Relaxed crystal structures

Mo2C (P-3m1), relaxed in PBE:
{"group": "P-3m1", "cell": {"a": 3.059, "c": 4.66}, "sites": [["Mo", "2d", "1/3", "2/3", 0.25], ["C", "1a", 0, 0, 0]]}

TaMoC2 (R-3m), relaxed in r2SCAN:
{"group": "R-3m", "cell": {"a": 3.129, "c": 15.21}, "sites": [["Ta", "3a", 0, 0, 0], ["Mo", "3b", 0, 0, 0.5], ["C", "6c", 0, 0, 0.2505]]}

MoCr2C2 (Cmcm), relaxed in r2SCAN:
{"group": "Cmcm", "cell": {"a": 2.924, "b": 9.604, "c": 7.344}, "sites": [["Cr", "8f", 0, 0.1412, 0.0803], ["Mo", "4c", 0, 0.4058, 0.25], ["C", "4c", 0, 0.7507, 0.25], ["C", "4b", 0, 0.5, 0]]}

W3Mo3C4 (P-6m2), relaxed in r2SCAN:
{"group": "P-6m2", "cell": {"a": 2.889, "c": 16.131}, "sites": [["W", "1a", 0, 0, 0], ["W", "2g", 0, 0, 0.1762], ["Mo", "2g", 0, 0, 0.3512], ["Mo", "1f", "2/3", "1/3", 0.5], ["C", "2h", "1/3", "2/3", 0.0885], ["C", "2h", "1/3", "2/3", 0.2659]]}

WMo5BC3 (Amm2), relaxed in r2SCAN:
{"group": "Amm2", "cell": {"a": 7.555, "b": 3.036, "c": 9.999}, "sites": [["Mo", "2a", 0, 0, 0.411], ["B", "2a", 0, 0, 0.754], ["Mo", "4c", 0.1792, 0, 0.1366], ["W", "2b", 0.5, 0, 0.6001], ["C", "2b", 0.5, 0, 0.2476], ["Mo", "4c", 0.3157, 0, 0.8521], ["C", "4c", 0.2567, 0, 0.4953]]}

WMoC (Pmn21), relaxed in r2SCAN:
{"group": "Pmn2_1", "cell": {"a": 3.017, "b": 4.693, "c": 5.259}, "sites": [["Mo", "2a", 0, -0.0089, 0.333], ["W", "2a", 0, 0.5087, 0.6471], ["C", "2a", 0, 0.7497, -0.0092]]}

Mo7B2C3 (C2/m), relaxed in r2SCAN:
{"group": "C2/m", "cell": {"a": 9.895, "b": 3.072, "c": 9.316, "beta": 104.68}, "sites": [["Mo", "4i", 0.6528, 0, 0.0494], ["Mo", "4i", 0.9712, 0, 0.2185], ["Mo", "4i", 0.7414, 0, 0.3593], ["Mo", "2d", 0, 0.5, 0.5], ["B", "4i", 0.3072, 0, 0.1965], ["C", "2a", 0, 0, 0], ["C", "4i", 0.1179, 0, 0.4246]]}

Mo3C2 (P63/mmc), relaxed in r2SCAN:
{"group": "P6_3/mmc", "cell": {"a": 2.989, "c": 14.901}, "sites": [["Mo", "2c", "1/3", "2/3", 0.25], ["Mo", "4f", "1/3", "2/3", 0.5774], ["C", "4e", 0, 0, 0.1599]]}

W4Mo4C3 (P2/m), relaxed in r2SCAN:
{"group": "P2/m", "cell": {"a": 4.681, "b": 5.933, "c": 5.193, "beta": 89.85}, "sites": [["Mo", "2m", 0.2438, 0, 0.3385], ["Mo", "2n", 0.2369, 0.5, 0.3326], ["W", "4o", 0.2599, 0.2582, 0.8444], ["C", "1a", 0, 0, 0], ["C", "2l", 0.5, 0.2536, 0.5]]}
